Relaxed structures from a DFT study of HCHO adsorbed on Si-terminated C54-TiSi2(111)

They can include metastable forms and reference structures, such as a clean host or a free molecule. Learned potentials proposed many of the starting structures, and made any amorphous part.

A slab (CH2OSi48Ti24), relaxed in rev-vdW-DF2 with the first 30 atoms held:
76
Lattice="11.8869 0 0 -3.2621 11.4608 0 0 0 22.5" pbc="T T F"
Si 0.07 2.651 6
Si 6.014 2.651 6
Si 2.945 6.471 6
Si 8.889 6.471 6
Si -0.123 10.292 6
Si 5.82 10.292 6
Si 3.042 1.896 6.934
Si 8.986 1.896 6.934
Si -0.026 5.716 6.934
Si 5.917 5.716 6.934
Si 2.849 9.536 6.934
Si 8.792 9.536 6.934
Ti 5.072 0.384 7.256
Ti 11.016 0.384 7.256
Ti 2.004 4.204 7.256
Ti 7.947 4.204 7.256
Ti -1.065 8.024 7.256
Ti 4.879 8.024 7.256
Ti -0.968 3.448 8.19
Ti 4.975 3.448 8.19
Ti 1.907 7.269 8.19
Ti 7.85 7.269 8.19
Ti -1.162 11.089 8.19
Ti 4.782 11.089 8.19
Si 1.062 1.936 8.512
Si 7.005 1.936 8.512
Si 3.937 5.757 8.512
Si 9.88 5.757 8.512
Si 0.868 9.577 8.512
Si 6.812 9.577 8.512
Si 6.89 5.032 9.445
Si 0.93 5.051 9.446
Si 3.997 1.213 9.468
Si 9.94 1.205 9.46
Si -2.136 8.847 9.461
Si 3.794 8.838 9.45
Si 2.901 3.463 9.745
Si 8.88 3.456 9.733
Si -0.143 7.278 9.722
Si 5.788 7.269 9.739
Si 2.727 11.094 9.729
Si 8.664 11.081 9.726
Si -0.032 2.719 10.524
Si 5.937 2.695 10.505
Si 8.784 6.516 10.537
Si 5.688 10.318 10.539
Si -0.245 10.351 10.535
Si 2.814 6.515 10.636
Ti 1.989 1.181 11.121
Ti 7.938 1.166 11.132
Ti -1.048 5.014 11.145
Ti 4.905 4.985 11.082
Ti 1.777 8.833 11.059
Ti 7.745 8.813 11.132
Ti 10.861 0.411 11.895
Ti 4.931 0.455 11.906
Ti 1.824 4.238 11.943
Ti 7.817 4.28 11.876
Ti 4.688 8.04 11.923
Ti -1.148 8.055 11.903
Si -2.302 10.365 12.234
Si 3.599 10.358 12.238
Si 9.726 2.734 12.266
Si 0.959 6.595 12.313
Si 6.671 6.563 12.283
Si 3.79 2.745 12.401
Si 0.141 2.544 12.88
Si 6.149 2.619 12.855
Si 9.013 6.448 12.893
Si 0.043 10.225 12.892
Si 5.929 10.208 12.898
Si 3.305 6.203 13.127
O 2.958 3.514 13.751
C 3.474 4.713 14.392
H 4.521 4.552 14.703
H 2.852 4.882 15.287

A slab (CH2OSi48Ti24), relaxed in rev-vdW-DF2 with the first 30 atoms held:
76
Lattice="11.8869 0 0 -3.2621 11.4608 0 0 0 22.5" pbc="T T F"
Si 0.07 2.651 6
Si 6.014 2.651 6
Si 2.945 6.471 6
Si 8.889 6.471 6
Si -0.123 10.292 6
Si 5.82 10.292 6
Si 3.042 1.896 6.934
Si 8.986 1.896 6.934
Si -0.026 5.716 6.934
Si 5.917 5.716 6.934
Si 2.849 9.536 6.934
Si 8.792 9.536 6.934
Ti 5.072 0.384 7.256
Ti 11.016 0.384 7.256
Ti 2.004 4.204 7.256
Ti 7.947 4.204 7.256
Ti -1.065 8.024 7.256
Ti 4.879 8.024 7.256
Ti -0.968 3.448 8.19
Ti 4.975 3.448 8.19
Ti 1.907 7.269 8.19
Ti 7.85 7.269 8.19
Ti -1.162 11.089 8.19
Ti 4.782 11.089 8.19
Si 1.062 1.936 8.512
Si 7.005 1.936 8.512
Si 3.937 5.757 8.512
Si 9.88 5.757 8.512
Si 0.868 9.577 8.512
Si 6.812 9.577 8.512
Si 9.937 1.228 9.449
Si 3.991 1.206 9.461
Si 0.928 5.027 9.456
Si 6.865 5.031 9.453
Si 3.789 8.841 9.451
Si -2.129 8.851 9.462
Si 2.921 3.455 9.726
Si 8.859 3.463 9.722
Si -0.138 7.274 9.738
Si 5.777 7.272 9.713
Si 2.737 11.098 9.725
Si 8.637 11.084 9.741
Si -0.05 2.682 10.53
Si 5.881 2.702 10.538
Si 8.78 6.507 10.541
Si -0.2 10.342 10.506
Si 2.808 6.519 10.551
Si 5.704 10.378 10.561
Ti 7.923 1.209 11.102
Ti -1.07 4.997 11.129
Ti 4.859 5.002 11.117
Ti 7.723 8.805 11.07
Ti 1.989 1.157 11.153
Ti 1.814 8.836 11.161
Ti 4.955 0.446 11.884
Ti 1.876 4.273 11.886
Ti 7.798 4.262 11.889
Ti 4.74 8.05 11.904
Ti -1.204 8.087 11.895
Ti 10.867 0.473 11.959
Si 9.746 2.761 12.248
Si 6.699 6.539 12.21
Si 3.812 2.741 12.259
Si 0.749 6.57 12.263
Si 3.73 10.437 12.268
Si -2.431 10.329 12.391
Si 6.152 2.606 12.897
Si 0.186 2.686 12.883
Si 3.087 6.42 12.92
Si 9.025 6.435 12.905
Si 6.04 9.994 12.895
Si -0.071 10.317 12.862
O 6.98 11.117 13.865
C 8.385 10.805 14.088
H 8.465 9.836 14.608
H 0.177 0.151 14.704

A slab (CH2OSi48Ti24), relaxed in rev-vdW-DF2 with the first 30 atoms held:
76
Lattice="11.8869 0 0 -3.2621 11.4608 0 0 0 22.5" pbc="T T F"
Si 0.07 2.651 6
Si 6.014 2.651 6
Si 2.945 6.471 6
Si 8.889 6.471 6
Si -0.123 10.292 6
Si 5.82 10.292 6
Si 3.042 1.896 6.934
Si 8.986 1.896 6.934
Si -0.026 5.716 6.934
Si 5.917 5.716 6.934
Si 2.849 9.536 6.934
Si 8.792 9.536 6.934
Ti 5.072 0.384 7.256
Ti 11.016 0.384 7.256
Ti 2.004 4.204 7.256
Ti 7.947 4.204 7.256
Ti -1.065 8.024 7.256
Ti 4.879 8.024 7.256
Ti -0.968 3.448 8.19
Ti 4.975 3.448 8.19
Ti 1.907 7.269 8.19
Ti 7.85 7.269 8.19
Ti -1.162 11.089 8.19
Ti 4.782 11.089 8.19
Si 1.062 1.936 8.512
Si 7.005 1.936 8.512
Si 3.937 5.757 8.512
Si 9.88 5.757 8.512
Si 0.868 9.577 8.512
Si 6.812 9.577 8.512
Si 4.036 1.222 9.436
Si 9.94 1.217 9.437
Si 0.897 5.039 9.439
Si 6.879 5.028 9.463
Si 3.798 8.837 9.454
Si -2.148 8.851 9.456
Si 8.883 3.446 9.737
Si 2.891 3.466 9.737
Si -0.154 7.286 9.729
Si 5.797 7.272 9.723
Si 2.733 11.08 9.726
Si 8.667 11.096 9.726
Si 5.923 2.722 10.543
Si 2.829 6.522 10.516
Si 8.76 6.543 10.532
Si -0.232 10.307 10.531
Si 5.665 10.314 10.544
Si -0.013 2.698 10.748
Ti 2.049 1.147 11.035
Ti 7.938 1.178 11.119
Ti -1.106 5.016 11.07
Ti 1.797 8.813 11.12
Ti 7.735 8.835 11.123
Ti 4.865 5.012 11.158
Ti 4.955 0.438 11.879
Ti 10.771 0.379 11.856
Ti 7.848 4.246 11.909
Ti -1.222 8.116 11.9
Ti 4.743 8.074 11.887
Si 3.851 2.714 12.133
Ti 1.794 4.197 12.143
Si 9.897 2.748 12.209
Si 0.709 6.587 12.231
Si 6.706 6.561 12.242
Si -2.368 10.414 12.342
Si 3.61 10.369 12.261
Si 6.157 2.598 12.908
Si 9.048 6.413 12.888
Si 3.023 6.477 12.864
Si 5.927 10.198 12.923
Si -0.019 10.315 12.9
Si 0.645 1.364 13.195
O 1.396 3.696 13.87
C 1.244 2.511 14.619
H 2.199 2.199 15.076
H 0.48 2.644 15.403

A slab (CH2OSi48Ti24), relaxed in rev-vdW-DF2 with the first 30 atoms held:
76
Lattice="11.8869 0 0 -3.2621 11.4608 0 0 0 22.5" pbc="T T F"
Si 0.07 2.651 6
Si 6.014 2.651 6
Si 2.945 6.471 6
Si 8.889 6.471 6
Si -0.123 10.292 6
Si 5.82 10.292 6
Si 3.042 1.896 6.934
Si 8.986 1.896 6.934
Si -0.026 5.716 6.934
Si 5.917 5.716 6.934
Si 2.849 9.536 6.934
Si 8.792 9.536 6.934
Ti 5.072 0.384 7.256
Ti 11.016 0.384 7.256
Ti 2.004 4.204 7.256
Ti 7.947 4.204 7.256
Ti -1.065 8.024 7.256
Ti 4.879 8.024 7.256
Ti -0.968 3.448 8.19
Ti 4.975 3.448 8.19
Ti 1.907 7.269 8.19
Ti 7.85 7.269 8.19
Ti -1.162 11.089 8.19
Ti 4.782 11.089 8.19
Si 1.062 1.936 8.512
Si 7.005 1.936 8.512
Si 3.937 5.757 8.512
Si 9.88 5.757 8.512
Si 0.868 9.577 8.512
Si 6.812 9.577 8.512
Si 9.921 1.226 9.434
Si 3.795 8.845 9.449
Si 3.994 1.201 9.466
Si 0.927 5.022 9.459
Si 6.865 5.028 9.453
Si -2.123 8.853 9.462
Si 2.921 3.447 9.729
Si 8.862 3.468 9.731
Si -0.14 7.275 9.745
Si 5.783 7.268 9.709
Si 2.745 11.101 9.727
Si 8.64 11.085 9.742
Si -0.072 2.66 10.532
Si 5.896 2.705 10.543
Si 2.81 6.517 10.545
Si 8.776 6.504 10.541
Si -0.196 10.332 10.511
Si 5.711 10.375 10.61
Ti 7.735 8.802 11.048
Ti 7.94 1.206 11.109
Ti -1.072 4.996 11.131
Ti 4.858 5.002 11.119
Ti 1.992 1.151 11.154
Ti 1.829 8.837 11.162
Ti 4.98 0.432 11.896
Ti 10.849 0.486 11.918
Ti 1.88 4.269 11.887
Ti 7.796 4.272 11.896
Ti 4.728 8.044 11.877
Ti -1.214 8.092 11.91
Si 6.699 6.562 12.223
Si 3.816 2.73 12.255
Si 9.733 2.753 12.285
Si 0.743 6.571 12.259
Si 3.797 10.422 12.276
Si -2.454 10.33 12.424
Si 6.152 2.608 12.905
Si 0.173 2.71 12.881
Si 3.078 6.423 12.914
Si 9.035 6.415 12.905
Si -0.091 10.342 12.857
Si 6.128 9.852 12.977
O 8.488 11.091 13.742
C 7.366 10.447 14.382
H 7.705 9.559 14.947
H 6.914 11.175 15.072
